Relaxed point defects in CaIn2Se4 (Cccm)

Each is one defect in a periodic cell, named by the atoms that it adds and removes. Nearby atoms may have rearranged, and its site needn't be the most stable one. Unless it was free, the lattice is the bulk crystal's, which may come from another functional.

Se in place of one Ca atom (Ca7In16Se33, charge -4), loosely relaxed in r2SCAN:
56
Lattice="6.7855 10.7259 0 6.7855 -10.7259 0 6.7855 0 -10.7747" pbc="T T T"
Se 15.462 -4.664 -10.773
Se 18.878 0.785 -10.758
In 16.997 -2.475 -10.705
Se 15.073 -0.758 -10.694
Se 15.465 6.162 -10.75
In 13.56 7.927 -10.595
In 13.567 -7.757 -10.258
Se 11.856 -2.617 -8.833
Se 8.903 2.548 -8.777
Se 15.307 2.734 -8.785
Se 11.787 7.813 -8.704
Ca 10.14 5.207 -8.108
Ca 10.126 -5.217 -8.024
Ca 13.628 0.021 -7.981
Se 12.427 -6.96 -7.916
Se 8.48 -2.73 -7.381
Se 15.187 -2.739 -7.334
Se 11.999 2.628 -7.349
Se 5.301 0.419 -7.002
In 10.345 -8.314 -5.929
In 6.738 2.564 -5.796
Se 8.663 4.411 -5.467
In 7.027 -3.614 -5.381
In 9.994 -2.121 -5.352
In 10.269 2.343 -5.387
Se 11.453 5.979 -5.392
In 10.085 8.214 -5.372
Se 8.459 -5.885 -5.34
Se 11.448 -4.526 -5.308
In 13.493 -3.029 -5.338
Se 12.173 -0.731 -5.334
Se 15.019 0.637 -5.305
In 13.658 2.847 -5.327
Se 5.42 -1.04 -5.169
Se 8.516 0.524 -5.21
Se 5.239 2.584 -3.604
Se 11.909 2.669 -3.398
Se 8.428 7.899 -3.384
Se 8.455 -2.701 -3.307
Ca 10.141 -5.476 -2.779
Ca 10.045 5.252 -2.783
Ca 6.896 0.12 -2.67
Ca 13.534 0.124 -2.628
Se 5.109 -2.621 -2.022
Se 8.529 2.696 -1.976
Se 8.34 -7.956 -1.878
Se 11.915 -2.62 -1.883
Se 4.888 -5.996 -0.314
In 3.426 2.371 -0.181
In 3.398 -2.371 -0.077
Se 1.506 -0.667 -0.065
Se 5.416 0.739 -0.059
Se 4.879 4.624 -0.122
In 6.755 -2.96 -0.022
In 10.248 2.538 -0.001
In 6.85 2.989 -0.017

Se in place of one Ca atom (Ca7In16Se33, charge +1, atomic moments summing to 0.7 μB), relaxed in r2SCAN:
56
Lattice="6.7855 10.7259 0 6.7855 -10.7259 0 6.7855 0 -10.7747" pbc="T T T"
In 13.496 -3.084 -10.752
Se 14.984 -0.854 -10.77
Se 15.431 -4.773 -10.743
Se 12.072 0.642 -10.693
In 13.52 2.904 -10.701
Se 11.51 4.499 -10.702
In 13.526 7.889 -10.694
Se 8.162 2.924 -8.983
Se 11.819 -2.737 -8.803
Se 15.277 2.64 -8.794
Se 11.8 8.05 -8.783
Ca 9.955 -5.202 -8.163
Ca 13.571 -0.14 -8.086
Se 6.779 1.162 -8.074
Ca 10.398 5.525 -8.012
Se 8.562 -2.674 -7.391
Se 15.323 -2.734 -7.371
Se 11.864 2.643 -7.379
Se 12.195 -7.79 -7.176
Se 8.849 -6.228 -5.465
In 6.834 -2.841 -5.483
Se 15.06 0.649 -5.475
In 13.616 2.911 -5.467
In 10.272 -8.493 -5.353
Se 11.707 -4.77 -5.419
In 13.648 -3.086 -5.419
In 10.202 -2.522 -5.39
Se 12.163 -0.856 -5.401
Se 11.71 6.158 -5.365
In 10.184 8.377 -5.36
Se 5.321 -0.657 -5.338
Se 8.313 0.75 -5.255
In 10.285 2.382 -5.337
Se 8.849 4.64 -5.321
In 6.951 3.001 -4.899
Se 8.493 -2.762 -3.435
Se 12.017 2.645 -3.415
Se 8.483 8.008 -3.405
Se 5.005 2.604 -3.281
Ca 13.605 -0.132 -2.78
Ca 10.175 -5.388 -2.694
Ca 10.182 5.493 -2.699
Ca 6.75 -0.136 -2.615
Se 8.557 -8.121 -2.108
Se 11.859 -2.763 -1.959
Se 5.089 -2.72 -1.989
Se 8.332 2.642 -1.981
In 6.618 -7.737 -0.477
Se 4.726 -6.088 -0.072
Se 1.472 -0.655 -0.06
Se 12.034 0.743 -0.141
In 10.07 2.382 -0.062
In 10.154 -2.525 -0.002
In 3.385 -2.355 -0.036
In 3.296 2.233 -0.039
Se 8.641 6.152 -0.036

Se in place of one Ca atom (Ca7In16Se33, charge +5, atomic moments summing to 0.6 μB), loosely relaxed in r2SCAN:
56
Lattice="6.7855 10.7259 0 6.7855 -10.7259 0 6.7855 0 -10.7747" pbc="T T T"
Se 15.04 -0.808 -10.766
Se 15.525 -4.699 -10.66
In 13.578 -3.042 -10.687
Se 18.919 0.56 -10.74
Se 12.04 0.661 -10.69
In 16.891 2.178 -10.718
Se 11.633 4.605 -10.673
Se 11.543 -6.29 -10.574
In 10.134 2.372 -10.639
In 13.548 -7.874 -10.548
Se 12.153 8.691 -9.173
Se 11.744 -2.661 -8.892
Se 15.213 2.644 -8.804
Se 8.447 2.582 -8.571
Ca 9.874 -5.184 -8.185
Ca 13.617 0.049 -8.138
Ca 10.086 5.24 -8.071
Se 15.35 -2.574 -7.488
Se 8.573 -2.526 -7.443
Se 11.791 2.673 -7.339
Se 12.137 -8.208 -7.062
Se 6.825 0.646 -6.93
Se 11.779 -4.708 -5.644
In 13.603 -2.904 -5.614
Se 11.698 6.163 -5.648
In 10.276 8.351 -5.612
In 6.968 -3.077 -5.525
Se 12.091 -0.769 -5.525
In 13.592 2.967 -5.481
Se 8.831 -6.175 -5.442
In 10.175 -2.463 -5.395
Se 14.965 0.664 -5.335
In 10.197 2.628 -5.335
In 10.155 -8.474 -5.167
Se 5.492 -0.723 -5.199
Se 8.765 4.904 -5.221
In 6.506 3.769 -4.866
Se 8.035 1.222 -4.806
Se 8.505 -2.797 -3.462
Se 8.648 7.771 -3.487
Se 11.936 2.838 -3.412
Se 4.919 2.729 -3.156
Ca 12.978 0.17 -2.861
Ca 9.949 -5.482 -2.57
Ca 10.423 5.248 -2.573
Ca 6.709 -0.174 -2.41
Se 11.728 -2.82 -2.212
Se 5.319 -2.946 -2.107
Se 8.502 2.532 -2.022
Se 8.379 -8.148 -1.773
Se 8.586 9.538 -1.821
In 6.776 7.782 -0.428
In 3.534 -2.588 -0.257
In 10.196 -2.481 -0.122
Se 8.656 6.086 -0.119
In 6.756 2.882 -0.027

Se in place of one Ca atom (Ca7In16Se33, charge +3, atomic moments summing to 0.7 μB), loosely relaxed in r2SCAN:
56
Lattice="6.7855 10.7259 0 6.7855 -10.7259 0 6.7855 0 -10.7747" pbc="T T T"
In 16.972 -2.41 -10.772
In 13.598 -7.77 -10.68
Se 15.556 -4.69 -10.702
Se 14.966 -0.822 -10.711
Se 12.021 0.69 -10.703
In 17.006 2.207 -10.737
Se 11.564 -6.203 -10.626
In 13.569 -3.093 -10.628
Se 19.062 0.665 -10.626
Se 11.99 8.086 -8.924
Se 11.718 -2.678 -8.839
Se 15.283 2.595 -8.806
Se 8.6 3.003 -8.753
Ca 10.505 5.535 -8.221
Ca 9.879 -5.211 -8.141
Ca 13.622 0.051 -8.096
Se 15.329 -2.569 -7.359
Se 8.487 -2.548 -7.434
Se 11.899 2.77 -7.409
Se 6.94 0.816 -7.282
Se 12.189 -8.084 -7.166
In 13.535 -2.915 -5.557
Se 8.897 -6.251 -5.457
Se 11.705 -4.702 -5.498
In 6.784 -2.817 -5.502
Se 12.049 -0.757 -5.455
In 10.173 2.669 -5.509
Se 11.696 6.146 -5.471
In 10.102 -2.441 -5.413
In 13.616 2.965 -5.45
In 10.248 -8.605 -5.279
Se 14.94 0.652 -5.318
In 10.171 8.288 -5.349
Se 8.08 1.075 -5.186
Se 8.731 4.912 -5.22
Se 5.188 -0.679 -5.084
In 6.586 3.609 -4.909
Se 8.431 -2.725 -3.469
Se 11.854 2.787 -3.494
Se 8.479 7.629 -3.333
Se 4.952 2.671 -3.212
Ca 12.981 0.21 -2.751
Ca 10.014 -5.397 -2.677
Ca 10.427 5.215 -2.586
Ca 6.663 -0.173 -2.467
Se 11.677 -2.698 -2.124
Se 5.296 -2.972 -2.012
Se 8.568 2.419 -2.017
Se 8.43 -8.063 -1.914
Se 8.433 9.39 -1.646
In 3.487 -2.663 -0.2
In 6.607 7.507 -0.248
In 6.861 2.822 -0.06
Se 5.021 4.631 -0.099
Se 8.66 5.976 -0.067
In 3.408 2.497 -0.005

Se in place of one Ca atom (Ca7In16Se33, charge -1, atomic moments summing to 0.6 μB), loosely relaxed in r2SCAN:
56
Lattice="6.7855 10.7259 0 6.7855 -10.7259 0 6.7855 0 -10.7747" pbc="T T T"
In 13.492 -7.854 -10.751
In 13.559 -3.005 -10.763
Se 14.985 -0.758 -10.765
Se 12.078 0.707 -10.752
Se 11.63 4.591 -10.762
Se 15.452 5.996 -10.763
In 16.963 -2.395 -10.746
In 13.422 7.566 -10.673
In 10.092 2.348 -10.58
Se 8.487 0.223 -8.896
Se 11.875 -2.751 -8.78
Se 15.231 2.62 -8.808
Se 8.364 3.115 -8.729
Se 11.792 7.997 -8.741
Ca 13.553 0.017 -8.071
Ca 10.173 -5.425 -8.008
Ca 10.236 5.482 -8.03
Se 11.751 -7.946 -7.392
Se 8.527 -2.843 -7.394
Se 11.833 2.732 -7.363
Se 15.249 -2.617 -7.292
In 6.764 -2.827 -5.485
In 6.732 2.914 -5.497
In 10.18 -8.304 -5.371
In 10.117 -2.428 -5.389
Se 12.058 -0.729 -5.397
Se 8.258 0.753 -5.436
Se 14.968 0.788 -5.37
In 10.159 2.435 -5.363
In 13.517 3.024 -5.397
Se 8.672 4.651 -5.355
Se 11.61 6.173 -5.365
Se 8.697 -6.076 -5.308
Se 11.638 -4.614 -5.311
In 13.573 -2.938 -5.326
Se 5.276 -0.664 -5.317
In 10.134 8.406 -5.278
Se 8.425 -2.651 -3.429
Se 5.098 2.691 -3.418
Se 11.863 2.744 -3.403
Se 8.432 8.091 -3.316
Ca 13.402 0.089 -2.759
Ca 10.192 -5.387 -2.652
Ca 6.778 0.018 -2.745
Ca 10.167 5.32 -2.712
Se 5.12 -2.793 -1.99
Se 8.43 2.638 -2.012
Se 8.481 -8.156 -1.871
Se 11.848 -2.72 -1.949
Se 1.484 -0.943 -0.188
Se 12.049 0.672 -0.087
Se 4.774 -6.149 -0.018
Se 8.727 -4.641 -0.007
In 3.465 -2.608 -0.016
In 10.111 2.326 -0.039
In 6.775 2.917 -0.017

Se in place of one Ca atom (Ca7In16Se33, charge -3, atomic moments summing to 0.6 μB), loosely relaxed in r2SCAN:
56
Lattice="6.7855 10.7259 0 6.7855 -10.7259 0 6.7855 0 -10.7747" pbc="T T T"
In 16.999 -2.457 -10.721
Se 15.063 -0.746 -10.74
In 13.559 7.925 -10.616
In 13.511 -7.803 -10.391
Se 11.87 -2.585 -8.855
Se 15.26 2.726 -8.825
Se 8.718 2.671 -8.741
Se 11.792 7.851 -8.717
Ca 10.152 -5.12 -8.129
Ca 10.165 5.247 -8.115
Ca 13.609 0.032 -8.049
Se 12.061 -7.238 -7.715
Se 8.527 -2.691 -7.404
Se 11.928 2.609 -7.375
Se 15.247 -2.739 -7.349
Se 5.276 0.474 -6.887
In 10.387 -8.394 -5.74
In 6.798 2.572 -5.693
Se 8.667 -6.031 -5.425
In 7.086 -3.608 -5.44
In 13.553 -2.989 -5.35
Se 15.069 0.727 -5.404
In 13.62 2.913 -5.396
Se 8.699 4.431 -5.441
Se 11.542 5.921 -5.401
In 10.154 8.158 -5.388
Se 11.503 -4.477 -5.332
In 10.063 -2.13 -5.346
Se 12.236 -0.69 -5.347
In 10.28 2.325 -5.345
Se 5.485 -1.117 -5.129
Se 8.533 0.5 -5.146
Se 5.152 2.635 -3.567
Se 11.957 2.697 -3.39
Se 8.491 7.923 -3.4
Se 8.48 -2.783 -3.333
Ca 10.156 -5.395 -2.759
Ca 10.092 5.276 -2.752
Ca 6.885 0.059 -2.643
Ca 13.549 0.125 -2.625
Se 5.118 -2.664 -2.036
Se 8.466 2.721 -2.001
Se 8.332 -7.969 -1.892
Se 11.915 -2.629 -1.905
Se 4.842 -6.027 -0.17
In 3.4 -2.339 -0.106
Se 1.496 -0.65 -0.063
Se 5.353 0.761 -0.055
In 3.353 2.393 -0.102
Se 4.84 4.627 -0.095
Se 8.686 -4.643 -0.014
In 6.764 -2.954 -0.039
Se 12.045 0.748 -0.016
In 10.177 2.474 -0.032
In 6.802 2.997 -0.024
Se 8.688 6.177 -0.011

Se in place of one In atom (Ca8In15Se33, charge +3), loosely relaxed in r2SCAN:
56
Lattice="6.7855 10.7259 0 6.7855 -10.7259 0 6.7855 0 -10.7747" pbc="T T T"
Se 11.183 -5.908 -10.762
In 13.613 -2.963 -10.773
In 10.285 2.378 -10.769
In 16.819 2.386 -10.773
In 13.5 7.761 -10.76
Se 8.355 2.514 -8.93
Se 11.977 -2.645 -8.765
Se 15.217 2.701 -8.767
Se 11.879 8.046 -8.789
Ca 13.61 -0.031 -8.053
Ca 10.231 5.464 -8.015
Ca 10.153 -5.329 -7.913
Ca 6.794 -0.138 -7.923
Se 11.863 -8.028 -7.398
Se 8.466 -2.7 -7.376
Se 15.321 -2.656 -7.381
Se 11.748 2.672 -7.397
Se 8.67 4.624 -5.453
In 10.163 -8.314 -5.436
Se 11.644 -4.624 -5.382
In 13.617 -2.985 -5.434
In 10.163 -2.386 -5.411
Se 5.341 -0.747 -5.358
Se 12.125 -0.749 -5.413
Se 8.202 0.769 -5.394
Se 14.987 0.768 -5.381
In 6.687 2.988 -5.359
In 13.474 2.986 -5.416
Se 11.645 6.104 -5.397
In 10.163 8.343 -5.365
Se 8.67 -6.102 -5.322
In 6.833 -2.983 -5.341
In 10.164 2.412 -5.339
Se 8.539 -2.659 -3.394
Se 4.962 2.672 -3.377
Se 11.864 2.7 -3.376
Se 8.467 8.025 -3.403
Ca 10.162 5.391 -2.869
Ca 10.232 -5.266 -2.759
Ca 13.583 -0.146 -2.848
Ca 6.828 -0.033 -2.721
Se 11.892 -2.692 -1.975
Se 5.204 -2.645 -2.017
Se 8.437 2.695 -2.009
Se 8.358 -8.215 -1.841
Se 6.865 -7.86 0
Se 8.706 -4.711 0
In 10.165 -2.496 -0.003
In 3.653 -2.165 -0.009
Se 1.451 -0.862 -0.002
Se 8.337 -0.717 0
Se 5.364 0.673 0
Se 12.235 0.912 0
In 6.801 2.963 -0.004
Se 4.839 4.628 0
Se 9.154 6.16 -0.04

Ca in place of one Se atom (Ca9In16Se31, charge +2), relaxed in r2SCAN:
56
Lattice="6.7855 10.7259 0 6.7855 -10.7259 0 6.7855 0 -10.7747" pbc="T T T"
In 16.757 -2.671 -10.769
In 17.19 2.906 -10.768
Se 15.548 6.015 -10.772
Se 11.932 -2.627 -8.825
Se 8.607 2.402 -8.802
Se 15.389 2.508 -8.847
Se 11.766 7.868 -8.825
Ca 6.818 -0.037 -8.132
Ca 10.161 5.273 -8.098
Ca 10.311 -5.203 -7.984
Ca 13.148 -0.009 -7.73
Se 11.871 -7.929 -7.413
Se 15.103 -2.576 -7.428
Se 8.524 -2.617 -7.342
Se 11.834 2.688 -7.333
Se 5.221 -0.708 -5.626
In 10.164 -8.286 -5.467
In 10.075 8.339 -5.524
Se 8.701 -6.048 -5.389
In 6.765 -2.918 -5.446
Se 8.18 0.789 -5.38
Se 14.972 0.79 -5.396
In 6.742 3.03 -5.423
In 13.527 3.027 -5.356
Se 8.706 4.676 -5.389
Se 11.599 6.148 -5.446
Se 11.594 -4.574 -5.325
In 13.55 -2.921 -5.329
In 10.076 -2.377 -5.25
In 10.163 2.433 -5.311
Se 12.014 -0.706 -5.159
Se 5.049 2.695 -3.445
Se 11.872 2.789 -3.366
Se 8.523 8.103 -3.432
Se 8.316 -2.562 -3.346
Ca 6.339 -0.011 -3.056
Ca 10.307 5.511 -2.788
Ca 10.158 -5.448 -2.677
Ca 13.6 -0.033 -2.647
Se 8.603 -8.32 -1.977
Se 5.144 -2.633 -1.953
Se 11.76 -2.853 -1.946
Se 8.612 2.531 -1.932
In 6.98 -7.829 -0.001
Se 5.223 -5.909 0
Se 8.6 -4.963 0
In 6.972 -2.886 -0.002
In 3.417 -2.428 -0.001
Se 1.355 -0.879 -0.002
Ca 8.836 0.298 -0.02
Se 5.74 0.607 -0.008
Se 11.937 0.773 0
In 3.528 2.151 -0.004
In 6.921 3.087 -0.003
Se 4.815 4.473 -0.001
In 6.686 7.606 -0.001

Ca in place of one Se atom (Ca9In16Se31, charge +4), relaxed in r2SCAN:
56
Lattice="6.7855 10.7259 0 6.7855 -10.7259 0 6.7855 0 -10.7747" pbc="T T T"
In 16.876 2.356 -10.763
In 13.659 3.006 -10.767
In 13.521 -3.111 -10.681
In 10.226 -2.257 -10.682
Se 15.031 -0.86 -10.726
Se 15.502 6.218 -10.726
Se 15.459 -4.829 -10.603
Se 8.29 -0.538 -10.613
Se 15.265 2.681 -8.775
Se 11.878 8.049 -8.845
Se 11.873 -2.683 -8.712
Ca 10.098 -5.185 -8.089
Ca 13.652 -0.181 -8.092
Ca 6.404 -0.326 -7.982
Ca 10.58 5.693 -7.98
Ca 8.459 2.711 -7.79
Se 12.209 -8.05 -7.419
Se 11.531 2.703 -7.427
Se 8.406 -2.661 -7.314
Se 15.346 -2.702 -7.313
In 10.194 -8.331 -5.642
Se 8.735 -6.11 -5.554
Se 15.008 0.75 -5.557
Se 8.269 0.796 -5.558
In 13.548 2.971 -5.646
Se 8.688 4.584 -5.541
Se 11.628 -4.637 -5.41
In 13.589 -2.978 -5.403
In 10.161 -2.386 -5.402
Se 12.121 -0.727 -5.415
In 6.817 -2.991 -5.273
In 10.148 8.359 -5.273
Se 5.338 -0.736 -5.234
Se 11.629 6.105 -5.232
In 10.243 2.396 -5.109
In 6.715 2.98 -5.095
Se 8.544 -2.686 -3.351
Se 4.849 2.647 -3.428
Se 12.106 2.712 -3.434
Se 8.42 8.05 -3.352
Ca 10.197 -5.251 -2.788
Ca 13.55 -0.115 -2.792
Ca 6.858 -0.205 -2.574
Ca 10.106 5.567 -2.576
Se 8.482 -8.044 -2.192
Se 11.873 -2.683 -1.967
Se 8.482 2.678 -2.043
Se 5.089 -2.683 -1.895
In 6.444 -7.698 -0.756
In 3.729 2.336 -0.744
Se 4.724 -6.048 -0.019
In 10.142 -2.55 -0.035
Se 5.453 0.683 -0.017
Se 12.129 0.777 -0.027
Se 4.838 4.588 -0.03
In 6.822 7.911 -0.039

Ca in place of one Se atom (Ca9In16Se31, charge -2), relaxed in r2SCAN:
56
Lattice="6.7855 10.7259 0 6.7855 -10.7259 0 6.7855 0 -10.7747" pbc="T T T"
In 13.592 -3.064 -10.752
In 10.204 -2.392 -10.758
Se 15.622 -4.619 -10.695
Se 11.971 0.717 -10.652
In 13.558 -8.065 -10.414
In 9.888 2.573 -10.11
Se 15.188 2.676 -8.909
Se 11.925 8.083 -8.857
Se 11.897 -2.789 -8.798
Ca 6.498 -0.098 -8.258
Ca 10.154 -5.484 -8.183
Ca 10.862 5.464 -8.164
Ca 13.595 0.021 -8.113
Se 11.607 -8.17 -7.519
Ca 7.477 3.391 -7.457
Se 8.587 -2.698 -7.426
Se 15.362 -2.57 -7.412
Se 12.11 2.714 -7.412
Se 8.189 1.011 -5.937
Se 9.179 4.868 -5.848
In 10.25 2.462 -5.594
In 10.275 -8.403 -5.358
Se 11.739 -4.688 -5.427
In 13.695 -2.987 -5.45
In 6.995 -2.793 -5.378
In 10.266 -2.452 -5.432
Se 12.203 -0.77 -5.424
Se 5.38 -0.675 -5.422
Se 15.035 0.717 -5.381
Se 11.943 6.195 -5.392
In 10.274 8.298 -5.434
Se 8.798 -6.113 -5.319
In 13.628 2.954 -5.29
In 6.699 3.523 -4.357
Se 11.767 2.653 -3.484
Se 8.593 7.941 -3.456
Se 8.613 -2.46 -3.401
Se 4.628 2.249 -3.073
Ca 10.345 5.384 -2.795
Ca 13.611 0.067 -2.653
Ca 6.556 -0.045 -2.566
Ca 9.991 -5.751 -2.503
Se 11.911 -2.719 -2.097
Se 8.406 2.577 -2.092
Se 5.124 -2.723 -1.969
Se 8.291 -8.107 -1.787
Se 11.807 0.471 -0.171
Se 4.835 -6.183 -0.11
In 10.271 -2.216 -0.128
In 10.13 2.398 -0.053
In 6.689 2.834 -0.09
Se 5.092 4.803 -0.136
Se 8.82 6.06 -0.088
In 6.733 7.534 -0.122
Se 1.393 -0.814 -0.011
Se 8.136 -0.769 -0.017

Ca in place of one Se atom (Ca9In16Se31, charge +3, atomic moments summing to 0.5 μB), loosely relaxed in r2SCAN:
56
Lattice="6.7855 10.7259 0 6.7855 -10.7259 0 6.7855 0 -10.7747" pbc="T T T"
Se 15.498 -4.713 -10.774
In 17.07 -2.592 -10.767
In 17.14 2.881 -10.768
Se 15.628 5.989 -10.772
Se 11.822 -2.633 -8.793
Se 8.635 2.415 -8.802
Se 15.366 2.499 -8.848
Se 11.937 7.815 -8.772
Ca 6.833 -0.043 -8.087
Ca 10.242 5.262 -8.062
Ca 10.205 -5.19 -7.906
Ca 13.16 0.036 -7.717
Se 15.1 -2.5 -7.505
Se 11.85 -7.907 -7.423
Se 8.514 -2.605 -7.284
Se 11.856 2.718 -7.329
Se 5.206 -0.675 -5.611
In 10.063 8.368 -5.578
In 10.169 -8.273 -5.461
In 6.739 3.055 -5.455
In 6.756 -2.868 -5.381
In 13.54 -2.871 -5.393
Se 8.178 0.817 -5.392
Se 14.97 0.816 -5.388
Se 8.705 4.694 -5.429
Se 11.599 6.185 -5.441
Se 8.7 -6.03 -5.349
Se 11.595 -4.539 -5.329
In 10.169 2.446 -5.318
In 13.525 3.05 -5.327
In 10.064 -2.351 -5.193
Se 11.998 -0.672 -5.17
Se 5.071 2.726 -3.451
Se 8.51 8.116 -3.487
Se 11.851 2.81 -3.358
Se 8.314 -2.488 -3.267
Ca 6.359 0.038 -3.067
Ca 10.205 5.527 -2.865
Ca 10.238 -5.461 -2.711
Ca 13.618 -0.04 -2.694
Se 8.635 -8.309 -1.979
Se 11.928 -2.903 -1.998
Se 5.037 -2.636 -1.983
Se 8.589 2.517 -1.93
In 6.999 -7.964 -0.003
Se 5.287 -6.016 -0.009
In 6.475 -3.514 0.001
In 3.349 -2.371 -0.001
Se 1.315 -0.845 -0.002
Ca 8.803 0.25 -0.019
Se 5.75 0.566 -0.008
Se 11.91 0.761 -0.001
In 3.541 2.131 -0.004
In 6.889 3.049 -0.004
Se 4.802 4.466 -0.001
In 6.782 7.559 -0.003

Ca in place of one Se atom (Ca9In16Se31, charge +1, atomic moments summing to 0.6 μB), relaxed in r2SCAN:
56
Lattice="6.7855 10.7259 0 6.7855 -10.7259 0 6.7855 0 -10.7747" pbc="T T T"
Se 11.978 -5.908 -10.773
In 16.943 -2.559 -10.771
In 17.172 2.882 -10.768
Se 15.599 5.994 -10.773
Se 15.365 2.467 -8.852
Se 11.878 -2.66 -8.781
Se 8.574 2.455 -8.794
Se 11.928 7.82 -8.782
Ca 6.815 -0.065 -8.152
Ca 10.144 5.304 -8.151
Ca 10.316 -5.177 -7.999
Ca 13.115 -0.066 -7.765
Se 11.847 -7.94 -7.408
Se 15.096 -2.584 -7.423
Se 8.521 -2.629 -7.336
Se 11.824 2.674 -7.339
Se 5.218 -0.712 -5.624
In 10.146 -8.29 -5.457
In 6.751 -2.934 -5.458
Se 11.58 6.134 -5.452
In 10.07 8.336 -5.521
Se 8.684 -6.057 -5.388
Se 8.166 0.782 -5.385
Se 14.955 0.78 -5.392
In 6.724 3.016 -5.42
In 13.511 3.015 -5.359
Se 8.686 4.666 -5.39
Se 11.577 -4.588 -5.32
In 13.537 -2.934 -5.318
In 10.07 -2.383 -5.254
In 10.147 2.432 -5.32
Se 12.008 -0.71 -5.159
Se 8.309 -2.578 -3.353
Se 5.038 2.676 -3.439
Se 11.85 2.783 -3.37
Se 8.521 8.095 -3.439
Ca 6.315 -0.069 -3.018
Ca 10.31 5.54 -2.775
Ca 10.142 -5.418 -2.624
Ca 13.598 -0.063 -2.627
Se 8.57 -8.268 -1.985
Se 11.925 -2.901 -1.992
Se 5.09 -2.666 -1.997
Se 8.589 2.485 -1.926
In 6.966 -7.79 0
Se 8.641 -4.81 0
In 7.041 -2.613 -0.003
In 3.46 -2.424 -0.001
Se 1.403 -0.866 -0.002
Ca 8.823 0.236 -0.013
Se 5.619 0.588 -0.008
Se 11.969 0.78 0
In 3.488 2.185 -0.004
In 6.879 3.019 -0.004
Se 4.826 4.488 -0.002
In 6.769 7.589 -0.001

Ca in place of one Se atom (Ca9In16Se31, charge -1, atomic moments summing to 0.6 μB), relaxed in r2SCAN:
56
Lattice="6.7855 10.7259 0 6.7855 -10.7259 0 6.7855 0 -10.7747" pbc="T T T"
Se 14.904 -0.783 -10.769
In 13.565 -3.075 -10.715
In 10.178 -2.392 -10.742
Se 15.585 -4.645 -10.642
Se 11.934 0.741 -10.649
In 13.591 -8.123 -10.542
In 9.913 2.625 -10.13
Se 15.21 2.656 -8.919
Se 11.862 -2.783 -8.775
Se 11.911 8.087 -8.843
Ca 6.457 -0.088 -8.291
Ca 10.172 -5.473 -8.197
Ca 13.566 0.015 -8.115
Ca 10.773 5.527 -8.141
Ca 7.609 3.412 -7.654
Se 11.713 -8.131 -7.538
Se 8.583 -2.684 -7.394
Se 15.358 -2.601 -7.387
Se 12.07 2.774 -7.401
Se 8.187 1.059 -5.92
Se 9.017 4.803 -5.621
In 10.306 2.439 -5.523
In 10.283 -8.362 -5.428
Se 8.819 -6.098 -5.374
Se 11.785 -4.72 -5.409
In 13.685 -2.971 -5.422
In 6.951 -2.838 -5.388
In 10.264 -2.507 -5.393
Se 12.168 -0.77 -5.407
Se 5.398 -0.662 -5.388
Se 15.058 0.738 -5.429
Se 11.825 6.205 -5.381
In 10.239 8.373 -5.395
In 13.649 2.978 -5.317
In 6.864 3.261 -4.507
Se 11.841 2.675 -3.456
Se 8.577 -2.587 -3.391
Se 8.562 8.028 -3.418
Se 4.731 2.417 -3.162
Ca 13.666 0.035 -2.7
Ca 10.355 5.428 -2.73
Ca 10.046 -5.587 -2.541
Ca 6.518 -0.072 -2.491
Se 11.855 -2.786 -2.08
Se 8.355 2.555 -2.1
Se 5.109 -2.723 -1.943
Se 8.461 -8.13 -1.841
Se 11.795 0.453 -0.242
Se 4.855 -6.203 -0.138
In 10.243 -2.235 -0.105
In 10.143 2.392 -0.071
In 6.679 2.847 -0.063
Se 5.063 4.799 -0.084
Se 8.807 6.047 -0.079
In 6.713 7.518 -0.115
Se 1.354 -0.832 -0.011

Ca in place of one In atom (Ca9In15Se32, charge -1), relaxed in r2SCAN:
56
Lattice="6.7855 10.7259 0 6.7855 -10.7259 0 6.7855 0 -10.7747" pbc="T T T"
Se 11.826 -2.678 -8.795
Se 15.285 2.662 -8.799
Se 11.802 8.042 -8.777
Se 8.677 2.594 -8.672
Ca 10.123 -5.348 -8.138
Ca 13.57 0.02 -8.081
Ca 6.806 0.072 -8.126
Ca 10.176 5.262 -8.094
Se 11.91 -8.037 -7.391
Se 8.474 -2.672 -7.369
Se 15.244 -2.694 -7.371
Se 11.974 2.688 -7.334
In 10.25 -8.347 -5.372
Se 8.774 -6.111 -5.39
Se 11.632 -4.621 -5.392
In 6.799 -2.961 -5.395
In 13.585 -2.96 -5.382
In 10.15 -2.403 -5.376
Se 5.328 -0.737 -5.399
Se 12.115 -0.735 -5.375
Se 8.28 0.722 -5.374
Se 15.066 0.721 -5.4
In 10.251 2.378 -5.406
In 6.824 2.957 -5.435
Se 8.775 4.614 -5.386
Se 11.631 6.107 -5.382
In 10.147 8.323 -5.398
In 13.609 2.956 -5.34
Se 8.46 -2.696 -3.407
Se 5.187 2.687 -3.443
Se 11.909 2.689 -3.385
Se 8.472 8.052 -3.405
Ca 10.175 -5.466 -2.682
Ca 6.783 0.02 -2.694
Ca 13.59 0.073 -2.649
Ca 10.121 5.378 -2.638
Se 8.675 -8.131 -2.104
Se 5.039 -2.677 -1.981
Se 11.8 -2.683 -1.999
Se 8.498 2.661 -1.978
Ca 6.889 -7.541 0
Se 4.637 -5.965 -0.001
Se 8.657 -4.672 0.001
In 6.703 -3.005 -0.001
In 3.349 -2.434 0
In 10.169 -2.372 0.001
Se 8.179 -0.781 0
Se 1.433 -0.723 -0.001
Se 5.35 0.734 -0.001
Se 12.087 0.71 0.001
In 3.357 2.357 -0.001
In 10.217 2.425 -0.002
In 6.826 2.964 -0.001
Se 4.855 4.608 0
Se 8.563 6.136 0.001
In 6.668 7.817 -0.001
